Relaxed surfaces of Sr2Pt2Al (P21/c)

Miller indices refer to the conventional cell with roughly a = 5.9 Å, b = 15.6 Å, c = 5.9 Å, beta = 118.7°. A slab's termination, or an adsorbate's site, needn't be the most stable one. Unless it was free, the lattice is the bulk crystal's, which may come from another functional.

A (011) slab (12 Al, 24 Pt and 24 Sr atoms), relaxed in r2SCAN:
60
Lattice="5.872 0 0 -2.8495 16.4528 0 0 0 29.5321" pbc="T T F"
Sr 1.606 4.855 7.737
Sr 2.681 12.797 7.789
Sr -0.078 0.62 7.928
Pt 2.814 1.985 8.047
Al 1.508 8.178 8.741
Sr -1.457 9.482 9.432
Pt 1.336 10.56 9.502
Al 2.77 0.27 9.77
Pt 3.026 6.535 9.838
Pt -0.113 6.561 9.77
Al 0.003 12.77 9.753
Pt -1.583 14.722 9.766
Pt 1.508 14.8 9.795
Sr 4.43 3.643 9.909
Pt 1.457 2.592 10.288
Al 1.397 5.017 11.086
Sr 2.91 12.409 11.514
Sr -0.023 0.274 11.881
Sr 1.467 8.528 11.921
Pt -0.134 11.312 11.897
Sr -0.004 14.484 12.632
Pt 0.101 3.489 12.707
Sr 4.457 6.304 12.673
Sr 2.944 2.352 13.086
Al -1.375 9.817 13.507
Pt -1.542 12.234 14.372
Pt 2.922 8.255 14.739
Sr 1.472 11.124 14.698
Al 3.073 14.436 14.71
Pt 1.53 0.038 14.771
Al -0.051 2.017 14.823
Sr 1.551 5.329 14.834
Pt 0.101 8.198 14.794
Pt 1.493 16.415 14.761
Pt 4.564 4.218 15.161
Al 4.398 6.636 16.025
Sr 0.079 14.101 16.446
Pt 2.921 12.964 16.825
Sr 3.026 1.969 16.901
Sr -1.435 10.149 16.859
Pt 3.157 5.141 17.635
Sr 1.555 7.925 17.611
Sr 3.046 16.178 17.651
Sr 0.113 4.043 18.018
Al 1.626 11.436 18.446
Pt 1.565 13.86 19.244
Sr -1.407 12.81 19.623
Pt 1.515 1.653 19.737
Pt -0.003 9.918 19.694
Pt 4.606 1.73 19.766
Al 3.02 3.682 19.779
Pt 3.136 9.892 19.762
Al 0.252 16.183 19.762
Pt 1.687 5.893 20.03
Sr 4.48 6.971 20.1
Al 1.515 8.275 20.791
Pt 0.208 14.468 21.485
Sr 3.1 15.833 21.604
Sr 0.342 3.656 21.743
Sr 1.417 11.597 21.795

A (11-1) slab (12 Al, 24 Pt and 24 Sr atoms), relaxed in r2SCAN:
60
Lattice="6.0275 0 0 -2.9446 16.4106 0 0 0 29.0185" pbc="T T F"
Sr 5.311 3.772 7.552
Sr 3.435 7.662 7.821
Pt 2.267 4.665 8.242
Sr -0.535 11.633 8.211
Sr 2.174 1.485 8.498
Pt 5.233 0.602 8.611
Pt 0.508 8.576 8.582
Al -2.648 14.785 8.776
Pt 2.427 12.533 9.151
Al 0.883 6.327 9.484
Al 1.979 10.128 9.822
Pt 0.648 3.955 10.427
Sr 0.724 14.914 10.415
Al 5.457 1.773 10.669
Sr 3.768 4.995 10.776
Pt 2.32 7.846 10.972
Pt -2.129 15.996 10.983
Sr -0.824 9.009 11.185
Pt 0.768 11.814 11.381
Sr -2.212 12.872 11.655
Sr 2.237 2.001 12.469
Pt 5.192 3.039 12.838
Sr 0.697 5.931 12.926
Pt 3.687 7 13.25
Pt -0.779 15.306 13.295
Sr 2.212 9.925 13.361
Al 0.559 13.153 13.522
Sr 2.242 16.346 13.636
Pt -0.748 10.945 13.805
Al 3.919 4.708 14.32
Al -0.975 8.557 14.698
Pt 3.692 2.32 15.214
Sr -2.242 13.33 15.383
Al 2.385 0.112 15.496
Sr 0.733 3.34 15.658
Pt 0.779 14.37 15.724
Pt -0.742 6.265 15.768
Sr 2.248 7.334 16.093
Pt 3.78 10.226 16.181
Sr 0.707 11.264 16.549
Sr 5.156 0.393 17.363
Pt 2.177 1.451 17.638
Sr 3.768 4.256 17.834
Pt 0.625 5.419 18.046
Pt 2.129 13.68 18.035
Sr -0.823 8.27 18.242
Al 3.515 11.492 18.35
Pt 2.297 9.31 18.592
Sr -0.724 14.762 18.603
Al 0.965 3.137 19.197
Al 2.061 6.938 19.535
Pt 0.518 0.732 19.868
Al 2.648 14.89 20.243
Pt 2.437 4.689 20.436
Pt 3.739 12.663 20.408
Sr 0.771 11.78 20.521
Sr 3.48 1.632 20.807
Pt 0.678 8.6 20.777
Sr -0.49 5.603 21.198
Sr 3.661 9.493 21.466

A (100) slab (8 Al, 16 Pt and 16 Sr atoms), relaxed in r2SCAN:
40
Lattice="5.9426 0 0 0 15.6044 0 0 0 24.9383" pbc="T T F"
Sr 2.235 2.472 7.694
Sr 5.207 5.33 7.694
Sr 0.842 9.248 8.422
Sr 3.813 14.158 8.422
Pt 0.793 0.024 8.715
Pt 3.765 7.778 8.715
Al 5.329 1.875 9.537
Al 2.358 5.927 9.537
Pt 5.226 11.654 9.772
Pt 2.255 11.752 9.772
Pt 3.81 3.846 10.006
Pt 0.838 3.956 10.006
Al 3.681 9.734 10.191
Al 0.71 13.673 10.191
Sr 2.305 1.1 11.083
Sr 5.276 6.702 11.083
Pt 2.239 7.88 11.257
Pt 5.21 15.527 11.257
Sr 0.823 10.553 12.165
Sr 3.795 12.853 12.165
Sr 5.275 2.751 12.774
Sr 2.304 5.051 12.774
Pt 3.859 0.078 13.682
Pt 0.888 7.724 13.682
Sr 3.794 8.902 13.855
Sr 0.822 14.505 13.855
Al 2.417 1.932 14.747
Al 5.389 5.87 14.747
Pt 2.289 11.649 14.932
Pt 5.26 11.758 14.932
Pt 0.872 3.852 15.166
Pt 3.843 3.95 15.166
Al 0.769 9.677 15.402
Al 3.74 13.729 15.402
Pt 5.305 7.826 16.223
Pt 2.334 15.58 16.223
Sr 5.256 1.446 16.516
Sr 2.285 6.356 16.516
Sr 3.863 10.274 17.244
Sr 0.892 13.133 17.244

A (13-1) slab (12 Al, 24 Pt and 24 Sr atoms), relaxed in r2SCAN:
60
Lattice="6.0275 0 0 -2.8062 21.8127 0 0 0 27.3222" pbc="T T F"
Sr -1.026 17.892 7.972
Sr 0.937 21.052 8.252
Sr 2.337 15.041 8.512
Pt 2.172 18.367 8.918
Al -0.877 12.69 9.287
Pt -2.05 20.791 9.338
Pt -0.601 10.246 9.489
Pt -0.608 15.156 9.539
Sr 2.292 11.025 9.815
Sr 3.807 7.6 9.924
Al 5.858 1.159 9.953
Al 0.709 17.167 10.414
Pt 0.782 8.246 10.805
Pt 0.7 3.296 10.867
Al 0.89 5.77 10.869
Pt -0.593 19.236 11.032
Sr 3.787 3.903 11.314
Pt 3.738 13.42 11.273
Sr 2.334 0.541 11.671
Sr 2.394 19.976 11.7
Sr 3.873 16.616 11.804
Sr 0.782 14.197 12.037
Sr -0.772 10.826 12.286
Pt 5.214 1.319 12.442
Pt 2.389 6.457 12.775
Al 2.092 8.977 12.789
Pt 0.908 17.323 12.88
Pt 2.275 11.527 13.043
Sr -0.728 7.295 13.501
Al -0.382 19.384 13.525
Sr 0.728 3.868 13.821
Al 3.604 13.592 13.797
Pt 0.946 21.449 14.279
Pt 2.314 15.652 14.443
Al 3.936 2.186 14.533
Pt 3.639 4.706 14.547
Pt 0.814 9.844 14.88
Sr 0.772 0.337 15.036
Sr 2.44 18.779 15.286
Sr -0.652 16.36 15.518
Sr 0.827 13 15.623
Sr 3.693 10.622 15.651
Sr 2.24 7.26 16.008
Pt -0.517 19.556 16.05
Pt 3.814 13.74 16.29
Pt 5.246 2.918 16.518
Al 5.137 5.394 16.453
Pt -0.7 7.867 16.455
Al 2.513 15.809 16.908
Sr 2.22 3.563 17.398
Al 0.169 10.004 17.369
Sr 3.735 0.138 17.507
Pt 0.601 0.917 17.833
Pt -2.198 17.82 17.783
Pt -0.756 12.185 17.984
Al -1.93 20.286 18.035
Pt 1.049 14.609 18.404
Sr 0.885 17.935 18.81
Sr 2.284 11.924 19.071
Sr -1.78 15.084 19.351

A (110) slab (12 Al, 24 Pt and 24 Sr atoms), relaxed in r2SCAN:
60
Lattice="5.9426 0 0 2.8156 16.4332 0 0 0 31.0857" pbc="T T F"
Sr 2.003 6.95 7.812
Al 2.161 3.576 8.773
Sr 5.095 2.326 9.412
Sr 3.714 14.76 9.406
Pt 6.636 9.251 9.481
Sr 3.668 10.59 9.575
Pt 1.994 1.33 9.732
Pt 3.714 5.261 9.745
Pt 6.511 5.195 9.758
Al 5.148 7.345 9.819
Al 6.494 10.822 11.373
Pt 8.003 12.861 11.414
Sr 2.143 7.516 11.46
Pt 5.056 12.929 11.462
Sr 6.549 15.769 11.534
Pt 0.657 0.446 11.873
Sr 2.184 3.339 11.961
Pt 5.045 8.695 11.979
Sr 5.136 5.46 12.642
Al 3.484 14.511 12.73
Al 5.299 1.902 13.482
Sr 3.632 11.005 13.459
Sr 6.613 13.127 14.224
Pt 3.678 7.786 14.257
Pt 8.042 15.96 14.375
Sr 2.263 0.718 14.687
Pt 3.783 3.549 14.686
Pt 0.817 3.622 14.711
Al 2.33 5.674 14.715
Sr 6.644 8.926 14.689
Sr 5.241 5.891 16.397
Al 3.613 9.144 16.371
Pt 5.126 11.195 16.375
Pt 2.159 11.268 16.4
Sr 3.679 14.1 16.398
Pt 6.658 15.29 16.711
Pt 2.265 7.031 16.829
Sr 5.273 1.69 16.861
Sr 2.31 3.812 17.627
Al 6.587 12.916 17.604
Al 2.458 0.307 18.356
Sr 6.75 9.358 18.444
Pt 6.84 6.123 19.106
Sr 3.759 11.479 19.124
Pt 5.285 14.371 19.213
Pt 0.887 1.889 19.623
Sr 3.799 7.301 19.626
Sr 8.152 15.481 19.552
Pt 3.883 1.957 19.672
Al 5.391 3.996 19.713
Al 6.737 7.472 21.266
Pt 2.228 9.557 21.34
Pt 5.375 9.623 21.328
Pt 3.949 13.487 21.354
Sr 2.275 4.227 21.51
Pt 5.249 5.566 21.604
Sr 2.229 0.057 21.679
Sr 6.791 12.491 21.674
Al 3.782 11.241 22.313
Sr 3.94 7.867 23.274

A (120) slab (12 Al, 24 Pt and 24 Sr atoms), relaxed in r2SCAN:
60
Lattice="5.9426 0 0 -0.3113 18.7006 0 0 0 27.6903" pbc="T T F"
Sr 5.189 11.186 7.745
Sr 0.501 17.721 7.682
Sr 2.121 8.172 8.363
Al 2.159 4.593 8.454
Al 3.172 13.771 8.647
Pt 1.957 2.166 8.744
Sr 5.09 3.224 8.685
Pt 2.185 11.53 8.747
Pt 4.735 15.684 9.295
Pt 1.946 15.802 9.424
Pt 0.575 5.929 9.806
Pt 3.716 5.974 9.825
Sr 3.378 18.524 10.008
Al 5.152 8.006 10.378
Pt 0.576 10.078 10.449
Pt 0.624 0.769 10.586
Sr 0.488 13.393 10.613
Al 0.279 16.979 10.876
Sr 3.548 11.035 11.312
Sr 2.165 3.513 11.43
Sr 3.477 15.204 12.015
Sr 2.107 7.661 12.08
Al 5.284 1.768 12.529
Sr 5.122 5.397 12.644
Pt 5.063 8.651 12.849
Pt 4.903 17.931 12.819
Al 0.499 10.78 12.908
Sr 2.247 0.289 13.397
Pt 1.993 12.763 13.529
Pt 5.017 12.833 13.568
Pt 3.741 3.027 14.122
Pt 0.823 3.098 14.161
Sr 0.568 15.572 14.293
Al 2.317 5.081 14.783
Pt 3.695 7.21 14.842
Pt 3.544 16.63 14.872
Sr 3.636 10.463 15.047
Al 3.474 14.093 15.161
Sr 0.708 8.2 15.611
Sr 5.281 0.656 15.675
Sr 0.65 12.348 16.26
Sr 5.21 4.826 16.379
Al 2.225 17.582 16.814
Sr 2.328 2.468 17.077
Pt 2.192 15.092 17.104
Pt 2.239 5.783 17.241
Al 3.606 7.855 17.312
Sr 5.069 16.037 17.683
Pt 2.241 9.932 17.884
Pt 5.042 9.887 17.865
Pt 0.869 0.058 18.266
Pt 4.023 0.177 18.395
Pt 0.63 4.331 18.943
Pt 0.858 13.694 18.946
Al 5.586 2.09 19.044
Sr 3.669 12.637 19.006
Al 0.657 11.268 19.236
Sr 0.694 7.689 19.327
Sr 3.569 4.675 19.946
Sr 2.003 16.84 20.008

A (051) slab (16 Al, 32 Pt and 32 Sr atoms), relaxed in r2SCAN:
80
Lattice="5.872 0 0 -2.5034 30.3872 0 0 0 25.9656" pbc="T T F"
Al 0.428 27.251 7.939
Pt 0.107 1.366 8.1
Sr 1.517 4.07 8.113
Sr 1.6 8.216 8.416
Sr 3.022 0.613 8.617
Al 4.374 5.804 8.572
Sr 3.246 23.16 8.561
Pt -0.029 10.736 9.141
Sr 1.644 13.319 9.051
Pt -1.36 18.06 9.141
Pt -1.137 25.832 9.114
Pt 2.023 25.871 9.108
Sr 3.408 28.744 9.053
Pt 4.539 3.455 9.249
Pt 3.153 10.722 9.246
Sr 0.306 20.619 9.165
Sr 1.673 17.269 9.588
Al -1.252 15.654 9.71
Pt 3.143 20.199 10.195
Al 0.436 24.282 10.224
Al 0.001 1.548 10.468
Pt 2.876 5.943 10.494
Sr 4.525 8.568 10.854
Al 1.487 10.335 10.994
Sr 4.594 12.392 11.344
Pt 1.714 22.42 11.314
Sr 0.409 27.492 11.309
Sr -0.004 5.155 11.513
Pt 1.623 0 11.611
Pt 0.273 15.112 11.596
Pt 3.024 15.124 11.555
Pt 1.88 30.306 11.636
Sr 3.303 25.223 11.84
Sr 2.996 2.88 11.93
Pt 1.62 7.965 11.89
Sr -1.215 18.035 12.056
Al 1.834 20.034 12.362
Sr -1.146 21.837 12.355
Pt 0.295 24.614 12.788
Al 3.489 28.82 12.888
Al 2.903 6.042 13.077
Pt 0.224 10.248 13.178
Sr 1.666 13.025 13.611
Al 4.557 14.828 13.603
Sr 1.734 16.827 13.909
Sr 0.027 1.595 14.035
Sr 3.088 9.639 14.126
Pt -1.101 26.897 14.075
Pt 4.512 4.556 14.33
Pt 1.399 4.475 14.355
Pt 0.247 19.75 14.37
Pt 3.367 19.738 14.411
Sr 0.523 29.707 14.453
Sr 1.798 22.47 14.622
Sr 0.11 7.37 14.657
Pt 4.677 12.442 14.652
Al -0.968 24.527 14.972
Sr 1.866 26.294 15.111
Al 3.022 2.927 15.498
Pt -2.357 28.919 15.472
Al 0.083 10.58 15.741
Pt 3.248 14.663 15.771
Al 1.771 19.208 16.256
Sr -1.154 17.593 16.378
Pt 4.356 1.02 16.716
Pt 3.239 24.14 16.72
Sr 0.213 14.243 16.801
Pt 1.879 16.802 16.825
Pt 0.548 24.126 16.824
Sr 2.983 6.118 16.913
Pt 1.656 9.03 16.852
Pt 4.369 8.991 16.858
Sr -1.124 21.543 16.915
Sr 0.001 3.862 17.349
Sr 3.145 11.702 17.404
Al 2.017 29.058 17.394
Sr -1.08 26.646 17.55
Sr 1.505 0.405 17.852
Pt 2.915 3.109 17.866
Al 0.091 7.611 18.026

A (031) slab (12 Al, 24 Pt and 24 Sr atoms), relaxed in r2SCAN:
60
Lattice="5.872 0 0 -2.6765 22.0965 0 0 0 27.1365" pbc="T T F"
Pt 1.274 6.935 8.145
Sr 4.358 5.928 8.197
Al 1.464 4.507 8.291
Sr 3.013 9.408 8.731
Sr 1.638 1.103 8.817
Sr 0.046 12.104 8.828
Al 3.072 16.231 9.237
Pt -0.035 8.819 9.616
Pt -0.157 3.539 9.887
Pt 3.017 3.552 9.967
Pt -1.202 14.615 10.044
Pt 1.506 14.573 10.043
Pt 0.185 20.664 10.385
Sr 0.165 17.431 10.646
Al 3.095 12.804 10.727
Sr 3.135 19.701 10.788
Sr 1.452 6.278 10.968
Sr 4.43 1.029 11.301
Pt 4.38 10.719 11.269
Al 1.385 2.782 11.731
Al 4.512 8.17 11.67
Pt 1.483 0.271 12.059
Sr 1.517 9.874 12.124
Sr 0.099 13.292 12.508
Sr 4.425 4.685 12.613
Sr 3.046 15.683 12.585
Al 0.11 20.173 12.77
Pt 2.95 12.427 13.285
Pt 2.952 7.372 13.535
Pt 0.07 7.34 13.602
Pt -1.399 18.364 13.578
Pt 1.745 18.445 13.558
Pt 0.073 2.285 13.852
Al 0.236 16.635 14.367
Sr 4.47 10.027 14.523
Sr 2.923 1.42 14.628
Sr 3.173 21.126 14.551
Sr 1.505 4.838 15.013
Pt 1.54 14.441 15.078
Al 1.638 11.93 15.406
Al 4.383 6.542 15.466
Sr -1.408 13.683 15.835
Pt 4.514 3.993 15.868
Sr 1.57 8.434 16.169
Sr 3.083 17.108 16.348
Al -0.072 1.908 16.41
Sr 0.181 19.377 16.491
Pt 0.161 16.144 16.751
Pt 1.516 0.139 17.094
Pt 4.225 0.097 17.093
Pt 0.006 11.16 17.17
Pt 3.18 11.173 17.249
Pt 3.058 5.893 17.521
Al 3.146 20.578 17.9
Sr 2.976 2.608 18.309
Sr 1.384 13.609 18.319
Sr 0.01 5.304 18.406
Al 1.559 10.205 18.846
Sr 4.536 8.784 18.939
Pt 1.749 7.777 18.992

A (230) slab (20 Al, 40 Pt and 40 Sr atoms), relaxed in r2SCAN with the first 44 atoms held:
100
Lattice="5.9426 0 0 2.5043 34.8277 0 0 0 28.7125" pbc="T T F"
Pt 6.505 9.846 11.979
Al 6.129 29.41 12.005
Al 5.134 7.705 12.09
Pt 4.758 27.269 12.116
Sr 4.817 24.043 12.318
Pt 7.646 31.438 12.325
Pt 4.675 31.506 12.359
Sr 3.525 10.891 12.603
Al 4.978 20.396 12.625
Sr 6.185 34.327 12.711
Sr 3.474 15.105 12.784
Pt 0.718 0.629 13.164
Pt 4.913 17.929 13.24
Sr 2.157 3.453 13.62
Sr 1.951 19.059 13.693
Sr 2.107 7.666 13.8
Al 3.158 32.989 13.778
Pt 3.461 21.879 14.045
Pt 6.432 21.947 14.079
Sr 3.319 29.343 14.086
Al 6.44 10.852 14.314
Pt 3.378 26.116 14.288
Pt 5.069 8.711 14.424
Al 2.007 23.975 14.399
Sr 5.128 5.485 14.626
Pt 2.015 12.881 14.634
Pt 4.986 12.948 14.667
Al 5.289 1.838 14.934
Sr 6.34 27.161 14.912
Sr 6.496 15.769 15.02
Sr 6.29 31.375 15.093
Pt 3.533 16.899 15.473
Pt 7.729 34.199 15.548
Sr 4.973 19.723 15.929
Sr 2.262 0.501 16.002
Al 3.469 14.432 16.087
Sr 4.922 23.937 16.109
Pt 3.772 3.322 16.354
Pt 0.801 3.389 16.387
Sr 3.63 10.785 16.395
Pt 3.689 7.559 16.597
Al 3.313 27.123 16.623
Al 2.318 5.418 16.707
Pt 1.942 24.982 16.733
Sr 7.63 26.196 7.783
Sr 6.447 17.126 8.152
Al 1.837 22.678 8.22
Sr 4.768 21.344 8.637
Pt 1.642 20.31 8.826
Pt 6.186 24.144 9.411
Pt 3.4 24.21 9.414
Al 3.147 13.299 9.634
Al 4.839 26.271 9.779
Pt 6.315 28.222 9.817
Sr 2.064 7.848 10.037
Pt 4.694 15.292 10.014
Pt 1.904 15.396 10.121
Sr 3.324 29.506 10.141
Pt 2.069 11.179 10.179
Sr 3.373 18.167 10.393
Al 2.165 4.164 10.513
Sr 3.348 33.611 10.52
Pt 6.262 19.147 10.837
Sr 5.1 2.828 10.985
Pt 2.014 1.794 11.135
Sr 1.859 21.998 11.319
Sr 6.306 13.068 11.483
Al 6.218 16.717 11.459
Sr 7.776 26.196 11.47
Pt 0.6 5.664 11.7
Pt 3.678 5.711 11.713
Sr 1.98 21.696 16.97
Pt 4.755 29.177 16.97
Pt 7.879 29.231 16.971
Sr 0.668 8.622 17.24
Al 2.135 18.124 17.279
Sr 6.581 12.797 17.368
Pt 6.431 33.067 17.577
Sr 3.353 32.042 17.74
Pt 2.146 15.656 17.841
Sr 5.099 1.236 18.199
Al 6.292 30.703 18.19
Sr 5.006 16.713 18.313
Sr 5.116 5.319 18.576
Sr 6.439 27.19 18.643
Pt 6.434 19.497 18.716
Pt 3.541 19.588 18.794
Pt 6.436 23.674 18.798
Pt 2.123 6.595 18.898
Al 3.601 8.543 18.934
Al 5.014 21.623 18.927
Pt 5.041 10.593 19.297
Pt 2.246 10.661 19.302
Sr 3.52 24.608 19.47
Pt 6.758 14.483 19.843
Sr 3.66 13.458 20.027
Al 6.592 12.127 20.489
Sr 1.915 17.406 20.546
Sr 1.772 21.401 20.691
Sr 0.807 8.607 20.931

A (23-1) slab (20 Al, 40 Pt and 40 Sr atoms), relaxed in r2SCAN:
100
Lattice="10.4313 0 0 5.0695 17.9181 0 0 0 27.1529" pbc="T T F"
Sr 2.37 7.042 7.509
Sr 5.002 15.858 7.669
Pt 3.255 9.916 8.083
Pt 4.11 0.883 8.228
Sr 9.462 2.243 8.246
Sr 8.798 11.16 8.221
Al 8.178 16.525 8.202
Al 9.625 7.52 8.287
Sr 5.907 8.178 8.344
Sr 11.753 17.185 8.414
Pt 4.846 5.217 8.628
Pt 12.876 14.084 8.556
Pt 10.397 5.242 8.736
Al 5.627 2.807 8.769
Pt 7.526 14.241 8.777
Sr 4.952 12.321 8.947
Sr 2.486 3.402 8.957
Al 12.181 11.694 8.962
Pt 1.437 0.266 9.118
Pt 11.084 9.387 9.053
Sr 7.614 5.38 10.048
Pt 8.423 8.555 10.183
Sr 10.242 14.344 10.24
Pt 14.423 17.452 10.27
Al 13.527 15.082 10.637
Al 4.362 6.029 10.82
Pt 7.6 12.549 10.882
Sr 4.198 0.531 11.05
Pt 10.273 3.712 10.984
Sr 3.379 9.469 10.962
Sr 11.191 6.831 11.103
Sr 6.642 15.765 11.127
Al 0.525 1.318 11.203
Pt 5.117 3.548 11.197
Pt 12.89 12.591 11.219
Al 6.945 10.21 11.374
Pt 6.001 7.838 11.538
Sr 7.717 1.883 11.672
Sr 10.25 10.856 11.706
Pt 11.906 16.727 11.732
Sr 2.489 3.918 12.795
Pt 3.364 7.002 12.899
Sr 5.048 12.876 12.873
Pt 9.35 15.885 12.992
Al 8.337 13.542 13.099
Al 9.644 4.516 13.296
Pt 10.381 2.088 13.527
Sr 8.567 7.984 13.454
Sr 14.53 16.956 13.497
Pt 5.119 2.24 13.626
Pt 7.694 11.13 13.598
Pt 12.876 11.117 13.554
Sr 6.041 5.29 13.655
Sr 12.003 14.262 13.699
Al 10.926 17.731 13.857
Al 12.234 8.705 14.054
Pt 11.22 6.361 14.161
Sr 5.091 9.37 14.28
Pt 6.775 15.245 14.254
Sr 2.58 0.41 14.358
Pt 8.664 5.52 15.421
Sr 10.321 11.391 15.446
Sr 7.784 2.446 15.481
Pt 4.138 14.408 15.615
Al 13.626 12.037 15.778
Al 4.545 3.011 15.949
Pt 7.681 9.656 15.934
Pt 10.384 0.781 15.956
Sr 3.497 6.482 16.026
Sr 9.379 15.416 16.05
Sr 11.303 3.797 16.103
Pt 5.228 0.616 16.169
Sr 6.76 12.778 16.19
Pt 12.971 9.698 16.271
Al 5.777 16.217 16.333
Al 7.044 7.165 16.516
Pt 6.147 4.794 16.882
Sr 10.329 7.903 16.913
Pt 12.147 13.692 16.97
Sr 12.957 16.867 17.105
Pt 3.633 4.063 18.035
Pt 9.486 12.86 18.1
Sr 2.584 0.926 18.196
Sr 5.187 9.925 18.205
Al 8.389 10.552 18.191
Al 9.874 1.522 18.384
Pt 2.613 8.006 18.376
Pt 10.174 17.005 18.417
Pt 5.293 17.03 18.525
Pt 7.694 8.163 18.597
Sr 8.818 5.062 18.739
Sr 4.232 14.069 18.809
Sr 6.039 2.086 18.907
Pt 11.391 3.446 18.925
Sr 11.772 11.086 18.932
Al 10.945 14.727 18.865
Al 1.962 5.722 18.951
Pt 6.884 12.331 19.07
Sr 5.137 6.389 19.484
Sr 7.769 15.205 19.644

A (13-2) slab (16 Al, 32 Pt and 32 Sr atoms), relaxed in r2SCAN:
80
Lattice="10.3106 0 0 -4.8861 17.969 0 0 0 24.6011" pbc="T T F"
Sr -2.458 17.598 7.43
Sr 3.056 8.529 7.562
Pt -1.025 11.469 8.094
Pt 1.531 2.592 8.211
Sr 3.977 12.88 8.248
Sr 6.424 3.731 8.291
Al -0.046 9.273 8.289
Sr 6.707 9.763 8.346
Al 5.535 0.168 8.367
Sr 9.261 0.884 8.364
Pt 5.514 6.825 8.502
Pt 5.382 15.929 8.607
Al -0.071 4.389 8.692
Pt 0.558 6.911 8.672
Pt -0.086 15.776 8.676
Al 0.542 13.207 8.836
Sr -2.656 14.02 8.873
Sr 3.081 5.072 9.021
Pt 3.964 1.91 9.146
Pt 1.704 10.908 9.124
Sr 2.564 15.99 10.009
Sr 8.257 6.954 10.143
Pt 4.071 10.138 10.196
Pt 6.706 1.175 10.311
Al 4.968 7.827 10.63
Al -4.518 16.658 10.841
Pt 5.088 14.111 10.939
Pt 0.44 5.242 11.047
Pt 5.591 5.298 10.958
Sr -1.1 11.189 11.012
Sr 1.341 2.183 11.074
Pt -0.068 14.325 11.075
Sr -1.003 17.362 11.1
Al 4.995 2.855 11.199
Sr 1.436 8.365 11.153
Al 5.662 11.683 11.299
Pt 9.018 0.431 11.599
Pt 6.699 9.389 11.645
Sr 2.375 12.545 11.732
Sr 8.19 3.569 11.79
Sr -2.766 14.4 12.811
Sr 3.05 5.424 12.869
Pt -1.275 8.58 12.956
Pt -3.594 17.538 13.003
Al -0.238 6.286 13.302
Sr 3.988 9.604 13.449
Al 0.43 15.114 13.402
Sr 6.427 0.607 13.501
Pt 5.493 3.644 13.527
Sr 4.083 15.786 13.527
Sr 6.524 6.78 13.589
Pt -0.167 12.671 13.643
Pt 4.984 12.727 13.554
Pt 0.337 3.858 13.662
Al 9.943 1.311 13.76
Al 0.456 10.142 13.972
Pt -1.282 16.794 14.29
Pt 1.354 7.831 14.405
Sr -2.833 11.015 14.458
Sr 2.861 1.979 14.592
Pt 3.721 7.061 15.477
Pt 1.461 16.059 15.455
Sr 2.343 12.897 15.58
Sr 8.081 3.949 15.728
Al 4.882 4.762 15.765
Pt 5.51 2.193 15.925
Pt 4.866 11.058 15.93
Al 5.495 13.58 15.91
Pt 0.042 2.04 15.994
Pt -0.089 11.144 16.099
Sr -3.836 17.085 16.237
Al -0.11 17.801 16.235
Sr -1.283 8.206 16.255
Al 5.471 8.696 16.312
Sr -0.999 14.238 16.311
Sr 1.448 5.089 16.353
Pt 3.894 15.377 16.39
Pt 6.45 6.5 16.507
Sr 2.368 9.44 17.039
Sr 7.883 0.371 17.171

A (121) slab (16 Al, 32 Pt and 32 Sr atoms), relaxed in r2SCAN:
80
Lattice="10.1617 0 0 -0.0821 16.7279 0 0 0 25.3519" pbc="T T F"
Sr 6.602 3.747 7.893
Sr 0.022 7.781 7.863
Pt 1.18 2.464 8.021
Pt 5.569 6.622 8.075
Sr 7.012 16.074 8.122
Sr 6.262 11.869 8.183
Pt 1.948 15.085 8.229
Al 0.359 0.194 8.344
Pt 1.131 10.873 8.276
Al 2.805 12.685 8.307
Sr 3.692 0.804 8.649
Sr 2.909 4.968 8.6
Al 9.719 4.13 8.719
Sr 3.673 9.096 8.675
Sr 9.732 13.366 8.7
Al 7.079 8.42 8.763
Pt 8.706 1.799 9.181
Pt 8.167 6.083 9.203
Pt 8.781 10.234 9.152
Pt 4.511 14.31 9.191
Pt 6.259 1.44 10.388
Pt 0.524 5.644 10.48
Pt 7.073 13.951 10.49
Pt 6.15 9.799 10.615
Sr 1.255 2.45 10.982
Sr 5.435 6.57 10.971
Sr 1.161 10.816 11.13
Al 7.918 11.6 11.075
Sr 2.021 14.972 11.116
Al 5.395 15.837 11.055
Al 4.644 3.084 11.38
Al 2.073 7.373 11.425
Sr 7.987 3.904 11.549
Sr 8.86 8.101 11.521
Sr 8.751 16.449 11.547
Sr 4.578 12.33 11.601
Pt 2.98 4.968 11.806
Pt 3.767 0.763 11.948
Pt 3.772 9.18 11.891
Pt 9.546 13.345 11.985
Pt 1.273 0.322 13.404
Pt 5.573 4.469 13.367
Pt 1.186 8.634 13.461
Pt 1.978 12.846 13.545
Sr 6.368 1.365 13.805
Sr 0.38 5.484 13.751
Sr 6.259 9.712 13.831
Sr 7.132 13.91 13.803
Al 2.885 10.44 13.927
Al 0.314 14.729 13.971
Sr 2.937 2.841 14.236
Sr 3.797 6.997 14.222
Al 9.724 1.977 14.297
Al 7.201 6.214 14.277
Sr 9.684 11.244 14.381
Sr 3.703 15.364 14.37
Pt 8.97 8.014 14.737
Pt 8.046 3.862 14.862
Pt 4.434 12.169 14.872
Pt 8.86 16.374 14.963
Pt 6.952 11.731 16.149
Pt 0.446 3.504 16.161
Pt 6.338 7.579 16.2
Pt 6.413 16.015 16.171
Al 8.04 9.393 16.588
Al 5.4 13.684 16.633
Sr 1.347 0.281 16.703
Sr 5.387 4.447 16.652
Sr 1.285 8.718 16.677
Sr 2.049 12.845 16.752
Al 4.681 0.892 17.007
Al 2.153 5.128 17.045
Pt 3.01 2.728 17.123
Pt 3.826 6.941 17.076
Sr 8.108 1.74 17.23
Sr 8.857 5.944 17.168
Pt 9.551 11.192 17.276
Pt 3.777 15.35 17.331
Sr 4.936 10.033 17.488
Sr 8.517 14.066 17.459
